Relaxed structures: amorphous Fe44B29Co27

A learned potential made each cell by melting and quenching, and DFT then relaxed it at 0 K.

A cell of the glass, with its volume free (29 B, 27 Co and 44 Fe atoms), relaxed in r2SCAN:
100
Lattice="9.8654 0 0 0 9.8654 0 0 0 9.8654" pbc="T T T"
Fe 8.094 7.816 0.069
Co 3.732 9.694 0.066
Fe 7.278 3.561 0.176
Co 4.992 3.948 0.267
Fe 7.247 0.828 0.439
Fe 5.709 8.491 0.357
B 3.131 4.596 0.565
Co 4.13 6.38 0.57
B 1.23 1.811 0.725
Co 9.397 0.309 0.939
Fe 8.889 5.564 1.123
Fe 1.312 3.845 1.267
Fe 9.012 2.657 1.391
Fe 1.971 6.185 1.509
Co 0.119 7.794 1.532
Fe 1.679 9.568 1.652
Fe 3.308 1.717 1.786
B 7.186 6.712 1.794
Co 5.739 5.227 1.999
Co 3.631 8.309 2.031
Co 5.333 0.306 2.103
B 5.45 7.321 2.14
Fe 6.346 2.623 2.202
Fe 7.274 8.789 2.267
B 7.865 1.022 2.421
Fe 3.593 4.034 2.531
B 0.28 5.766 2.736
Fe 1.019 1.83 2.827
B 9.831 3.92 2.902
Fe 7.747 4.616 2.86
Co 8.681 6.982 3.311
Fe 3.851 6.348 3.434
Fe 9.287 9.505 3.39
Fe 1.421 7.624 3.558
Co 3.255 0.246 3.669
Co 4.887 1.916 3.804
Co 8.541 2.34 3.839
Co 1.685 4.889 3.828
B 1.377 9.786 3.841
Fe 6.416 6.656 3.885
Fe 5.1 8.637 4.097
Fe 5.402 4.317 4.22
Fe 6.843 0.515 4.291
B 7.495 8.418 4.328
B 0.564 3.152 4.41
Co 2.69 2.557 4.469
B 7.407 3.741 4.603
Fe 9.208 5.024 4.716
B 2.463 6.338 5.088
Co 0.45 1.231 5.161
B 0.664 8.997 5.24
B 8.153 7.111 5.308
Fe 2.661 8.42 5.415
B 4.418 2.8 5.591
B 8.267 1.315 5.757
Co 6.427 2.511 5.761
Fe 3.309 4.55 5.806
Fe 7.044 5.394 5.781
Co 4.614 6.544 5.792
Fe 0.37 6.894 5.759
Co 8.638 9.182 5.85
Co 4.651 0.66 5.871
Fe 1.163 3.778 6.201
Fe 6.423 8.211 6.232
Co 8.697 3.19 6.263
B 5.291 4.34 6.328
B 4.466 8.55 6.343
B 6.833 0.528 6.498
B 1.409 0.164 6.589
Fe 2.546 1.864 6.862
Fe 2.329 6.619 7.236
Co 9.64 1.153 7.405
Co 9.569 5.057 7.409
B 6.046 6.357 7.438
Fe 8.185 6.968 7.435
Co 0.55 8.511 7.543
Fe 4.785 2.734 7.64
Fe 3.02 9.288 7.583
B 2.639 3.81 7.691
Fe 6.832 4.362 7.836
Co 7.221 1.91 8.009
Co 5.584 9.842 8.084
Fe 4.31 5.106 8.152
Fe 4.516 7.531 8.242
Fe 8.076 9.486 8.266
B 3.774 1.081 8.365
B 8.675 3.421 8.379
B 6.584 7.899 8.391
Fe 0.747 2.88 8.688
Co 1.44 0.501 9.041
Co 1.94 5.125 9.004
B 8.331 5.319 9.029
Fe 0.22 6.69 9.088
B 8.835 1.743 9.23
Fe 2.947 2.722 9.457
B 9.857 4.537 9.498
Fe 6.426 6.071 9.575
Fe 2.269 7.89 9.562
B 0.257 8.766 9.558
Fe 5.207 1.688 9.833

A cell of the glass, with its volume free (29 B, 27 Co and 44 Fe atoms), relaxed in r2SCAN:
100
Lattice="9.8775 0 0 0 9.8775 0 0 0 9.8775" pbc="T T T"
B 4.076 4.947 0.105
Fe 6.279 5.166 0.067
Co 8.192 6.965 0.117
Co 2.476 6.148 0.369
B 5.796 0.897 0.5
Fe 6.003 7.787 0.603
B 8.402 3.879 0.662
B 1.736 8.011 0.75
Fe 9.613 0.909 0.919
Fe 4.784 3.126 0.917
B 0.455 6.633 0.914
B 1.86 1.627 1.193
Co 3.75 1.042 1.493
Fe 0.529 3.244 1.497
B 1.146 5.167 1.548
Fe 9.764 8.453 1.474
Co 7.505 9.757 1.491
Fe 3.61 8.222 1.612
B 5.367 9.58 1.735
B 6.922 6.293 1.866
Fe 8.864 5.379 2.022
Fe 4.813 5.837 1.96
Fe 6.776 4.062 2.203
Co 2.982 4.45 2.208
Co 1.654 9.736 2.341
Co 6.061 1.586 2.419
Fe 8.31 2.297 2.452
Fe 1.59 6.987 2.642
Fe 8.075 7.789 2.83
B 0.403 1.416 2.866
Fe 5.775 7.95 2.916
B 9.212 9.838 3.082
Fe 2.276 2.271 3.156
Fe 4.623 3.042 3.421
Fe 4.112 0.119 3.601
B 0.207 2.958 3.608
Co 1.072 4.78 3.632
B 0.458 8.458 3.617
B 2.39 8.617 3.777
Fe 3.808 7.091 3.919
Fe 7.048 0.038 4.026
B 4.253 5.082 4.031
Co 6.377 5.66 3.973
Fe 9.338 6.489 4.299
B 2.925 3.869 4.405
Fe 8.552 4.123 4.396
Co 9.084 1.441 4.627
Fe 6.793 2.548 4.677
B 6.972 7.643 4.658
B 5.359 8.636 4.779
Fe 1.402 0.317 4.918
Fe 1.505 7.359 5.213
Co 9.017 8.763 5.197
Fe 3.251 1.915 5.367
Co 1.165 3.18 5.439
Co 2.807 5.473 5.592
Fe 3.463 8.802 5.586
Co 4.833 4.033 5.732
Co 5.258 0.751 5.784
B 7.035 4.45 5.826
Fe 5.149 6.603 5.867
Fe 7.751 6.374 6.143
Fe 0.071 5.106 6.201
B 9.645 0.547 6.387
Co 6.601 8.631 6.352
Co 7.635 0.754 6.606
B 9.792 7.192 6.554
Fe 8.868 2.793 6.709
B 3.096 7.22 6.8
Co 6.516 2.855 7.02
B 4.371 2.327 7.073
Fe 1.19 8.97 7.078
Co 2.828 3.66 7.216
B 6.038 5.005 7.211
Fe 3.288 0.364 7.375
Fe 1.301 1.741 7.426
Fe 8.558 8.434 7.626
B 0.797 3.841 7.683
Fe 1.603 5.99 7.72
Co 4.816 8.331 7.687
B 8.976 6.37 7.927
Co 4.136 5.792 7.973
Fe 5.588 1.127 8.229
Co 7.853 4.678 8.158
Fe 6.581 6.876 8.18
Fe 9.231 0.719 8.445
Co 4.945 3.669 8.537
Co 2.841 7.9 8.753
Fe 0.434 7.728 9.017
Co 6.912 9.356 8.956
Co 3.274 1.897 9.091
Co 9.428 2.937 9.063
Fe 2.113 3.888 9.533
Fe 0.02 5.164 9.456
B 1.134 1.946 9.558
Fe 4.362 9.5 9.609
Fe 1.823 9.852 9.637
Fe 7.095 2.425 9.755
B 4.424 6.741 9.773
B 8.72 9.036 9.758

A cell of the glass, with its volume free (29 B, 27 Co and 44 Fe atoms), relaxed in r2SCAN:
100
Lattice="9.8807 0 0 0 9.8807 0 0 0 9.8807" pbc="T T T"
Co 5.082 1.735 0.001
B 8.658 2.299 0.137
B 6.38 4.953 0.143
Fe 1.729 0.166 0.155
Fe 3.298 7.913 0.218
Fe 0.939 2.57 0.511
Fe 5.653 8.623 0.488
Fe 8.358 4.464 0.665
B 3.197 1.548 0.792
B 5.568 3.567 0.845
Co 0.803 7.78 0.77
Co 0.731 4.856 0.875
B 9.14 6.461 0.907
Fe 3.266 3.643 0.977
Fe 9.343 0.489 1.219
Fe 4.811 5.629 1.209
Fe 7.133 6.616 1.341
B 7.478 9.224 1.447
Co 7.099 2.279 1.461
B 6.132 0.506 1.721
Fe 2.436 6.025 1.69
Co 4.102 0.032 1.854
B 1.111 9.293 2.123
Fe 1.948 1.426 2.42
Co 9.24 2.955 2.389
Fe 4.805 2.4 2.478
Fe 6.694 4.488 2.453
Co 8.929 8.202 2.451
Co 3.989 7.498 2.628
B 1.629 7.664 2.667
B 5.607 6.301 2.922
Fe 1.91 3.871 2.953
Fe 9.865 5.987 2.958
Fe 6.181 8.468 2.972
Co 7.567 0.607 3.331
Co 4.069 4.846 3.278
B 7.333 2.799 3.511
B 5.451 0.497 3.62
Fe 0.046 0.36 3.737
B 3.678 0.906 3.675
Co 2.44 9.183 3.686
B 0.659 2.429 3.781
Co 7.361 6.559 3.772
B 4.386 8.972 4.024
Co 2.357 6.243 4.131
Co 8.21 4.524 4.475
Co 3.875 2.712 4.647
Fe 5.788 4.235 4.721
Fe 0.712 7.811 4.739
Fe 4.816 6.68 4.83
Fe 8.335 8.471 4.832
Fe 8.861 2.241 4.897
Fe 0.635 4.296 4.888
Fe 1.924 1.519 4.997
Co 6.232 1.851 4.972
B 9.092 6.404 5.065
B 7.847 0.612 5.521
Fe 6.081 8.989 5.483
B 1.847 9.364 5.541
Fe 4.107 0.456 5.704
Fe 2.993 4.495 5.906
Co 3.206 7.983 5.888
Fe 7.06 6.514 6.084
Fe 0.086 0.133 6.206
B 9.361 3.372 6.477
Co 1.304 6.309 6.489
B 3.133 2.129 6.619
Fe 7.282 3.576 6.631
Fe 9.002 5.305 6.71
Fe 5.303 5.153 6.905
B 5.183 7.31 6.873
B 8.063 9.517 6.917
Co 1.188 2.496 6.969
Co 4.916 2.803 7.007
B 0.897 4.426 6.979
Fe 9.1 7.633 7.084
Fe 6.364 0.96 7.233
Fe 2.273 0.266 7.428
Fe 8.684 1.651 7.64
Fe 3.369 6.428 7.701
B 4.302 0.974 7.831
Co 4.279 8.749 7.927
Fe 6.804 8.326 7.964
Co 1.612 8.05 8.155
Fe 7.499 5.701 8.446
B 0.806 1.413 8.549
Fe 9.472 3.728 8.576
Fe 9.649 9.496 8.625
Fe 2.882 2.231 8.745
Fe 2.011 4.46 8.664
B 5.553 0.054 8.838
Fe 6.932 3.073 8.919
Co 9.856 6.188 8.868
Co 4.64 4.217 8.961
Co 5.372 6.652 9.017
B 3.743 0.191 9.483
B 1.865 6.431 9.493
Co 7.385 0.554 9.607
B 3.409 5.689 9.67
Co 8.278 8.037 9.784

A cell of the glass, with its volume free (29 B, 27 Co and 44 Fe atoms), relaxed in r2SCAN:
100
Lattice="9.8747 0 0 0 9.8747 0 0 0 9.8747" pbc="T T T"
B 9.257 4.511 0.036
Fe 3.358 7.002 0.035
Fe 0.061 2.272 0.097
B 6.633 8.97 0.051
Fe 5.952 1.271 0.164
Fe 4.001 2.891 0.314
B 6.013 3.453 0.345
B 1.152 4.106 0.281
Co 1.055 8.302 0.29
Fe 7.215 5.253 0.433
B 9.509 9.553 0.778
B 2.855 8.942 0.872
Fe 8.91 6.781 1.242
Co 7.751 3.013 1.361
Fe 6.112 7.16 1.369
Fe 2.806 4.779 1.539
Co 1.915 2.596 1.62
B 5.764 9.352 1.581
Co 7.78 9.018 1.724
Fe 1.442 0.309 1.843
B 5.475 2.514 1.817
Fe 3.995 0.764 1.898
B 4.182 6.267 1.933
Fe 9.831 4.377 1.993
Fe 1.792 6.895 2.066
Fe 9.056 1.21 2.196
Fe 5.309 4.561 2.179
B 3.806 2.889 2.372
Fe 4.153 8.206 2.355
Co 6.547 1.066 2.69
Fe 9.841 8.455 2.727
Co 7.596 5.292 2.843
B 9.657 6.225 3.16
Co 0.513 2.638 3.556
Fe 6.244 8.749 3.627
B 0.651 0.247 3.816
Fe 7.785 2.895 3.798
Co 2.291 8.668 3.779
Co 5.171 2.636 3.928
Co 3.275 6.262 3.93
Fe 2.53 1.447 3.953
Fe 3.059 3.836 4.014
B 6.247 4.331 4.037
B 9.117 4.644 3.969
Co 5.649 6.461 3.973
B 1.059 7.044 4.125
Co 8.122 7.365 4.065
Co 4.492 0.234 4.19
Co 8.326 0.19 4.212
Co 1.158 5.062 4.187
B 4.158 8.072 4.498
B 1.7 9.729 5.249
Fe 7.538 5.272 5.333
Fe 9.857 8.463 5.285
B 1.662 2.838 5.418
Co 0.375 1.22 5.538
B 8.347 1.762 5.508
Fe 4.872 4.715 5.504
B 7.359 8.828 5.49
Fe 6.285 0.87 5.637
Fe 9.524 3.566 5.612
Fe 3.854 2.381 6.001
Fe 2.18 7.48 5.953
Co 5.479 8.233 5.968
Fe 0.073 5.915 6.218
B 5.936 6.403 6.152
Co 3.412 9.626 6.171
Co 6.955 3.042 6.255
Fe 2.385 4.626 6.367
Fe 7.809 7.341 6.746
B 1.153 9.639 6.879
Fe 8.615 9.753 6.938
B 8.406 4.367 7.082
Fe 4.041 6.428 7.321
Co 1.802 1.898 7.389
Fe 9.088 2.123 7.501
B 4.282 4.372 7.518
Co 6.441 5.104 7.566
Co 0.314 7.816 7.69
B 4.541 8.613 7.693
B 6.833 1.574 7.814
B 1.857 6.423 7.829
Fe 6.464 9.458 7.92
Fe 4.426 0.913 7.961
B 3.391 2.899 8.147
Fe 0.443 4.102 8.081
Co 5.439 2.989 8.259
Fe 2.558 8.623 8.276
Fe 8.62 5.919 8.464
Fe 6.009 7.206 8.627
Co 0.384 0.189 8.711
Fe 7.714 3.353 8.845
Fe 2.725 4.811 8.839
B 2.023 2.894 9.249
Co 8.409 8.203 9.233
Fe 8.113 0.768 9.449
Fe 2.552 0.882 9.594
Fe 4.932 5.182 9.619
Co 0.899 6.068 9.662
Co 4.619 9.053 9.751
